Relaxed crystal structures

YGa2 (Fd-3m), relaxed in r2SCAN:
{"group": "Fd-3m", "origin": 2, "cell": {"a": 7.746}, "sites": [["Y", "8a", 0.125, 0.125, 0.125], ["Ga", "16d", 0.5, 0.5, 0.5]]}
